Relaxed structures: Re(0001) on SrF2(111) (fluorite structure)

The metal film is strained to fit the substrate, and the learned potential PET-MAD placed it. DFT then relaxed the substrate's upper half and the film's two nearest planes, with the rest of the film rigid.

The interface (24 F, 36 Re and 12 Sr atoms), relaxed in r2SCAN+rVV10:
72
Lattice="8.1506 0 0 4.0753 7.0586 0 0 0 28.5027" pbc="T T F"
F 4.082 2.352 5.5
F 8.157 2.352 5.5
F 6.12 5.881 5.5
F 10.195 5.881 5.5
Sr 2.042 1.176 6.324
Sr 6.117 1.176 6.324
Sr 4.08 4.706 6.324
Sr 8.155 4.706 6.324
F 0.005 0.001 7.172
F 4.081 0.001 7.172
F 2.043 3.53 7.172
F 6.118 3.53 7.172
F 2.039 1.176 8.812
F 6.115 1.176 8.812
F 4.077 4.705 8.812
F 8.152 4.705 8.812
Sr 0 0 9.662
Sr 4.075 0 9.662
Sr 2.038 3.529 9.662
Sr 6.113 3.529 9.662
F 4.062 2.345 10.51
F 8.162 2.345 10.512
F 6.112 5.896 10.511
F 10.188 5.882 10.512
F 6.108 3.527 12.112
F 10.185 3.611 12.18
F 8.218 7.015 12.18
F 12.149 7.014 12.182
Sr 4.07 2.35 12.972
Sr 8.145 2.351 12.974
Sr 6.109 5.879 12.974
Sr 10.182 5.88 13.035
F 2.032 1.174 13.524
F 6.104 1.314 13.9
F 4.191 4.63 13.904
F 8.025 4.634 13.896
Re 6.079 1.91 16.273
Re 4.69 4.315 16.272
Re 7.464 4.313 16.282
Re 3.339 1.931 16.427
Re 8.814 1.931 16.43
Re 10.152 4.286 16.426
Re 6.076 6.673 16.43
Re 8.784 6.654 16.426
Re 11.518 6.654 16.424
Re 6.076 3.512 18.404
Re 4.731 1.169 18.486
Re 7.422 1.168 18.488
Re 3.375 3.519 18.486
Re 8.779 3.519 18.488
Re 4.72 5.849 18.487
Re 7.434 5.849 18.487
Re 10.151 5.864 18.518
Re 2.002 1.16 18.554
Re 3.364 1.946 20.803
Re 6.081 1.946 20.803
Re 8.798 1.946 20.803
Re 4.723 4.299 20.803
Re 7.439 4.299 20.803
Re 10.156 4.299 20.803
Re 6.081 6.652 20.803
Re 8.798 6.652 20.803
Re 11.515 6.652 20.803
Re 2.006 1.162 23.028
Re 4.723 1.162 23.028
Re 7.439 1.162 23.028
Re 3.364 3.515 23.028
Re 6.081 3.515 23.028
Re 8.798 3.515 23.028
Re 4.723 5.867 23.028
Re 7.439 5.867 23.028
Re 10.156 5.867 23.028

The substrate's slab alone (24 F and 12 Sr atoms), relaxed in r2SCAN+rVV10:
36
Lattice="8.1506 0 0 4.0753 7.0586 0 0 0 28.5027" pbc="T T F"
F 4.082 2.352 5.5
F 8.157 2.352 5.5
F 6.12 5.881 5.5
F 10.195 5.881 5.5
Sr 2.042 1.176 6.324
Sr 6.117 1.176 6.324
Sr 4.08 4.706 6.324
Sr 8.155 4.706 6.324
F 0.005 0.001 7.172
F 4.081 0.001 7.172
F 2.043 3.53 7.172
F 6.118 3.53 7.172
F 2.039 1.176 8.812
F 6.115 1.176 8.812
F 4.077 4.705 8.812
F 8.152 4.705 8.812
Sr 0 0 9.662
Sr 4.075 0 9.662
Sr 2.038 3.529 9.662
Sr 6.113 3.529 9.662
F 4.076 2.353 10.514
F 8.152 2.353 10.514
F 6.114 5.882 10.514
F 10.189 5.882 10.514
F 2.039 3.525 12.153
F 6.114 3.525 12.153
F 4.077 7.055 12.153
F 8.152 7.055 12.153
Sr 4.075 2.35 13.002
Sr 8.15 2.35 13.002
Sr 6.112 5.88 13.002
Sr 10.188 5.88 13.002
F 2.038 1.174 13.824
F 6.113 1.174 13.824
F 4.075 4.703 13.824
F 8.151 4.703 13.824

The strained film alone (36 Re atoms), relaxed in r2SCAN+rVV10:
36
Lattice="8.1506 0 0 4.0753 7.0586 0 0 0 28.5027" pbc="T T F"
Re 3.115 1.958 16.081
Re 5.832 1.958 16.081
Re 8.549 1.958 16.081
Re 4.474 4.311 16.081
Re 7.191 4.311 16.081
Re 9.908 4.311 16.081
Re 5.832 6.664 16.081
Re 8.549 6.664 16.081
Re 11.266 6.664 16.081
Re 1.756 1.173 18.192
Re 4.473 1.173 18.192
Re 7.19 1.173 18.192
Re 3.114 3.526 18.192
Re 5.831 3.526 18.192
Re 8.548 3.526 18.192
Re 4.473 5.878 18.192
Re 7.19 5.878 18.192
Re 9.906 5.878 18.192
Re 3.121 1.961 20.505
Re 5.838 1.961 20.505
Re 8.555 1.961 20.505
Re 4.479 4.314 20.505
Re 7.196 4.314 20.505
Re 9.913 4.314 20.505
Re 5.838 6.667 20.505
Re 8.555 6.667 20.505
Re 11.272 6.667 20.505
Re 1.762 1.177 22.73
Re 4.479 1.177 22.73
Re 7.196 1.177 22.73
Re 3.121 3.529 22.73
Re 5.838 3.529 22.73
Re 8.555 3.529 22.73
Re 4.479 5.882 22.73
Re 7.196 5.882 22.73
Re 9.913 5.882 22.73
